Relaxed structures: I4/m Ba2CaWO6(112) on Ia-3 La2O3(110)

2 cells of Ba2CaWO6(112) on 1 of La2O3(110), with [3-1-1] along [1-1-1]; the film is strained by −4.3% and −4.4% in the plane and +3.5% along its normal. The learned potential PET-MAD placed the film on the substrate, for up to three pairs of terminations. DFT then relaxed up to 6 Å on each side of the interface, with the rest of the substrate held and the rest of the film rigid, and the same atoms of each slab alone.

The strained slab of I4/m Ba2CaWO6(112) alone (28 Ba, 14 Ca, 84 O and 14 W atoms), relaxed in r2SCAN+rVV10:
140
Lattice="9.8162 0 0 -3.2721 9.2548 0 0 0 34.56" pbc="T T F"
O -0.34 2.745 6.939
O 2.931 7.372 6.939
O 4.285 2.026 7.003
O -2.257 6.655 7.003
O 3.697 4.449 7.69
O -2.847 9.076 7.691
Ca 8.417 1.106 7.815
Ca 1.873 5.732 7.815
Ba 1.73 2.168 7.909
Ba 5.002 6.795 7.908
Ba -1.469 4.426 8.134
Ba 1.803 9.053 8.134
O 6.582 2.334 8.197
O 0.038 6.96 8.198
W 4.905 3.171 8.27
W -1.639 7.798 8.27
O 5.816 4.599 9.203
O -0.728 9.227 9.202
O 4.179 2.448 9.741
O 1 4.264 9.729
O -2.366 7.075 9.741
O 4.272 8.891 9.729
O -0.56 2.014 9.837
O 2.712 6.641 9.837
O -1.419 4.335 10.913
O 1.853 8.962 10.913
W 0.114 3.25 11.095
W 3.386 7.877 11.095
Ca 3.341 0.906 11.154
Ba 6.699 2.066 11.174
Ca 6.613 5.534 11.154
Ba 0.155 6.693 11.174
Ba 3.312 4.474 11.287
Ba 6.584 9.102 11.287
O 1.658 2.226 11.438
O 4.93 6.854 11.438
O -0.774 2.226 12.513
O 0.712 4.444 12.526
O 2.498 6.854 12.513
O 3.984 9.072 12.526
O 4.385 2.065 12.844
O -2.159 6.692 12.844
O 5.869 4.292 12.851
O -0.675 8.919 12.851
O 3.451 4.294 13.972
O -3.093 8.922 13.972
Ca 8.276 0.943 14.215
Ba 1.731 2.099 14.192
W 5.004 3.257 14.216
Ba -1.538 4.415 14.24
Ca 1.732 5.571 14.215
Ba 5.003 6.726 14.192
W -1.54 7.884 14.216
Ba 1.734 9.042 14.24
O 6.555 2.221 14.451
O 0.011 6.848 14.451
O 4.133 2.225 15.579
O 5.619 4.444 15.592
O -2.411 6.853 15.579
O -0.925 9.071 15.592
O -0.523 2.064 15.911
O 0.961 4.291 15.918
O 2.749 6.691 15.911
O 4.233 8.918 15.918
O -1.457 4.293 17.039
O 1.815 8.921 17.039
Ca 3.367 0.942 17.282
Ba 6.638 2.098 17.259
W 0.095 3.256 17.282
Ba 3.37 4.414 17.306
Ca 6.639 5.57 17.282
Ba 0.094 6.726 17.259
W 3.367 7.884 17.282
Ba -3.174 9.041 17.306
O 1.646 2.22 17.518
O 4.918 6.848 17.518
O -0.775 2.224 18.646
O 2.497 6.852 18.646
O 0.711 4.443 18.659
O 3.983 9.07 18.659
O 4.384 2.063 18.977
O 5.868 4.29 18.985
O -2.16 6.691 18.977
O -0.676 8.918 18.985
O 3.45 4.293 20.105
O -3.094 8.92 20.105
Ca 8.275 0.942 20.348
Ba 1.73 2.097 20.325
W 5.003 3.255 20.349
Ca 1.73 5.569 20.348
Ba 5.002 6.725 20.325
W -1.541 7.883 20.349
Ba -1.539 4.413 20.373
Ba 1.733 9.04 20.373
O 6.554 2.219 20.584
O 0.01 6.847 20.584
O 4.132 2.224 21.712
O 5.618 4.442 21.725
O -2.412 6.851 21.712
O -0.926 9.069 21.725
O -0.525 2.062 22.044
O 2.747 6.69 22.044
O 0.959 4.289 22.051
O 4.231 8.917 22.051
O -1.467 4.288 23.138
O 1.806 8.916 23.138
Ba 6.7 2.039 23.273
Ba 0.156 6.666 23.273
Ca 3.392 0.979 23.417
Ba 3.312 4.448 23.377
Ca 6.664 5.607 23.417
Ba 6.584 9.076 23.377
W 0.078 3.263 23.47
W 3.35 7.89 23.47
O 1.612 2.183 23.656
O 4.884 6.811 23.656
O 0.748 4.491 24.734
O 4.02 9.119 24.734
O 9.013 2.244 24.837
O 5.813 4.064 24.813
O 2.469 6.871 24.837
O -0.731 8.691 24.813
O 4.175 1.905 25.396
O 7.447 6.533 25.396
W 5.097 3.34 26.289
W -1.447 7.967 26.289
Ba 1.65 2.09 26.446
O 3.425 4.186 26.36
Ba 4.922 6.717 26.446
O 6.697 8.813 26.36
Ca 8.131 0.774 26.715
Ba 8.278 4.34 26.661
Ca 1.587 5.402 26.715
Ba 1.734 8.967 26.661
O 6.326 2.072 26.847
O -0.218 6.699 26.847
O 5.715 4.472 27.568
O -0.829 9.1 27.568
O 0.526 3.772 27.654
O 3.798 8.399 27.654
